Relaxed structures from a DFT study of these cases:
- an inhibitor layer of butanethiol (bound by BuSH + NH2* → C4H9S* + NH3) on amorphous Si2N2O with 1.7 NH2, 3.4 OH and 3.4 NH per nm²
- a full inhibitor layer of butanethiol (bound by BuSH + NH2* → C4H9S* + NH3) on amorphous Si2N2O with 1.7 NH2, 3.4 OH and 3.4 NH per nm²

They can include metastable forms and reference structures, such as a clean host or a free molecule. Learned potentials proposed many of the starting structures, and made any amorphous part.

A slab (H24N38O18Si35), relaxed in r2SCAN+rVV10 with the first 43 atoms held:
115
Lattice="10.922 0 0 0.0679 10.7905 0 0 0 32.5" pbc="T T F"
H 0.708 9.594 6
H 10.115 7.177 6.79
N 0.896 10.101 6.853
H 7.609 5.787 6.981
H 4.85 7.588 7.139
H 3.106 3.447 7.18
H 0.412 4.178 7.151
H 6.426 8.573 7.28
H 3.903 5.499 7.486
H 7.761 3.693 7.649
O 9.733 1.228 7.785
H 4.053 0.94 7.923
N 7.094 8.241 7.956
Si 10.594 10.637 7.956
N 2.712 3.195 8.079
Si 4.576 6.609 8.206
Si 7.427 6.565 8.23
Si 10.137 7.73 8.165
N 9.49 9.339 8.226
N 7.232 0.273 8.261
Si 1.631 9.395 8.302
H 3.095 9.39 8.338
N 7.762 3.069 8.437
Si 1.142 3.917 8.402
H 6.286 0.528 8.525
Si 8.35 1.501 8.583
N 0.922 7.84 8.628
Si 3.59 1.934 8.909
Si 7.85 9.495 8.861
N 6.018 6.035 9.082
N 8.939 6.819 9.06
N 0.775 10.541 9.269
N 3.588 7.161 9.469
O 0.424 2.97 9.571
N 1.164 5.246 9.554
Si 1.85 6.815 9.665
O 4.874 2.335 9.835
O 2.588 1.441 10.069
Si 8.107 3.356 10.133
N 8.503 1.684 10.305
N 9.365 4.446 10.44
Si 9.002 6.091 10.548
Si 0.161 4.258 10.594
Si 1.458 0.44 10.608
N 7.651 9.657 10.614
Si 6.162 5.466 10.729
N 6.686 3.828 10.955
Si 3.834 7.178 11.188
Si 7.764 0.536 11.254
Si 5.567 2.565 11.289
O 10.336 6.606 11.291
N 2.103 7.257 11.347
O 2.45 10.037 11.272
N 7.522 6.31 11.387
O 4.796 5.892 11.498
N 0.429 1.041 11.883
N 6.264 1.107 11.965
O 4.391 8.376 12.141
Si 1.806 8.781 12.067
N 0.134 9.107 12.071
O 4.594 3.362 12.296
N 0.42 4.018 12.322
Si 7.956 9.213 12.329
N 8.797 10.73 12.535
Si 10.422 7.64 12.551
Si 10.464 10.612 12.677
Si 0.831 2.415 12.866
Si 7.997 6.415 13.03
N 8.824 7.914 12.973
N 2.449 2.228 13.325
N 6.636 9.342 13.434
Si 5.928 0.189 13.459
Si 3.676 3.375 13.598
Si 10.745 5.072 13.705
N 0.362 6.741 13.702
N 2.31 8.68 13.719
Si 3.987 8.98 13.66
N 8.981 5.152 13.75
N 4.313 10.689 13.761
O 3.17 4.821 14.101
O 10.903 2.146 14.264
N 6.873 6.454 14.294
O 10.725 10.467 14.303
Si 3.244 1.131 14.415
O 6.61 1.041 14.687
Si 6.447 8.102 14.721
Si 1.374 7.673 14.775
N 4.359 2.429 14.883
O 6.73 3.769 14.942
Si 7.721 5.061 14.986
N 4.774 8.211 14.95
Si 0.331 0.873 15.229
N 0.6 4.574 15.156
Si 6.003 2.376 15.396
H 4.245 7.468 15.401
N 2.015 0.677 15.52
H 0.331 3.678 15.532
Si 2.242 5.011 15.463
H 10.786 9.097 15.511
N 2.347 6.678 15.783
O 0.496 8.475 15.897
O 7.332 8.516 16.033
H 2.285 10.743 16.199
H 3.326 3.366 16.434
H 7.793 7.781 16.453
N 8.334 5.279 16.557
H 9.317 5.505 16.639
H 9.546 0.856 16.652
O 10.502 0.956 16.659
O 2.815 4.144 16.711
H 2.205 6.917 16.758
N 6.279 2.178 17.068
H 8.057 4.638 17.286
H 6.199 1.245 17.446
H 5.906 2.849 17.721

A slab (C4H31N37O18SSi35), relaxed in r2SCAN+rVV10 with the first 43 atoms held:
126
Lattice="10.922 0 0 0.0679 10.7905 0 0 0 32.5" pbc="T T F"
H 0.708 9.594 6
H 10.115 7.177 6.79
N 0.896 10.101 6.853
H 7.609 5.787 6.981
H 4.85 7.588 7.139
H 3.106 3.447 7.18
H 0.412 4.178 7.151
H 6.426 8.573 7.28
H 3.903 5.499 7.486
H 7.761 3.693 7.649
O 9.733 1.228 7.785
H 4.053 0.94 7.923
N 7.094 8.241 7.956
Si 10.594 10.637 7.956
N 2.712 3.195 8.079
Si 4.576 6.609 8.206
Si 7.427 6.565 8.23
Si 10.137 7.73 8.165
N 9.49 9.339 8.226
N 7.232 0.273 8.261
Si 1.631 9.395 8.302
H 3.095 9.39 8.338
N 7.762 3.069 8.437
Si 1.142 3.917 8.402
H 6.286 0.528 8.525
Si 8.35 1.501 8.583
N 0.922 7.84 8.628
Si 3.59 1.934 8.909
Si 7.85 9.495 8.861
N 6.018 6.035 9.082
N 8.939 6.819 9.06
N 0.775 10.541 9.269
N 3.588 7.161 9.469
O 0.424 2.97 9.571
N 1.164 5.246 9.554
Si 1.85 6.815 9.665
O 4.874 2.335 9.835
O 2.588 1.441 10.069
Si 8.107 3.356 10.133
N 8.503 1.684 10.305
N 9.365 4.446 10.44
Si 9.002 6.091 10.548
Si 0.161 4.258 10.594
Si 1.458 0.438 10.61
N 7.656 9.652 10.606
Si 6.163 5.465 10.73
N 6.687 3.826 10.954
Si 7.768 0.53 11.247
Si 3.831 7.169 11.188
Si 5.568 2.564 11.286
O 10.335 6.609 11.292
N 2.101 7.254 11.347
O 2.45 10.031 11.269
N 7.524 6.303 11.397
O 4.791 5.88 11.495
N 0.436 1.038 11.893
N 6.26 1.097 11.944
O 4.39 8.362 12.143
Si 1.806 8.778 12.07
N 0.136 9.108 12.086
O 4.612 3.35 12.317
N 0.423 4.023 12.321
Si 7.962 9.202 12.312
N 8.796 10.723 12.529
Si 10.425 7.637 12.558
Si 10.463 10.614 12.688
Si 0.834 2.423 12.869
Si 8.006 6.405 13.044
N 8.824 7.911 12.976
N 2.454 2.234 13.333
Si 5.912 0.169 13.416
N 6.625 9.328 13.394
Si 3.689 3.366 13.617
Si 10.753 5.069 13.724
N 0.367 6.74 13.709
N 2.313 8.673 13.72
Si 3.987 8.966 13.659
N 4.306 10.676 13.745
N 8.989 5.155 13.779
O 3.211 4.816 14.132
O 10.893 2.155 14.255
N 6.877 6.449 14.308
O 10.693 10.478 14.323
Si 3.236 1.116 14.409
O 6.613 1.002 14.653
Si 6.454 8.098 14.695
Si 1.38 7.669 14.783
N 4.372 2.397 14.892
O 6.786 3.717 14.913
Si 7.725 5.056 15.016
N 4.784 8.214 14.957
N 0.641 4.56 15.144
Si 0.318 0.892 15.228
Si 6.024 2.351 15.361
H 4.258 7.467 15.409
N 2.001 0.646 15.493
Si 2.265 5.01 15.482
H 10.793 9.094 15.528
H 0.296 3.753 15.638
N 2.365 6.683 15.786
O 0.522 8.488 15.908
O 7.404 8.503 15.968
H 7.519 9.448 16.105
H 2.251 10.667 16.129
H 3.417 3.44 16.538
N 8.296 5.148 16.594
O 10.521 1.019 16.671
H 9.574 1.192 16.701
H 5.578 10.765 16.746
O 2.814 4.165 16.753
H 2.223 6.921 16.762
H 8.841 5.942 16.894
S 6.373 2.132 17.44
H 7.817 4.703 17.36
H 3.541 9.561 17.415
C 5.54 0.506 17.701
H 3.529 1.275 17.671
C 4.147 0.619 18.293
C 3.551 10.038 18.405
H 6.267 10.73 18.361
H 1.499 10.763 18.373
H 1.671 9.132 19.014
H 4.172 9.385 19.029
C 2.141 10.115 18.975
H 4.199 1.092 19.279
H 2.156 10.522 19.988
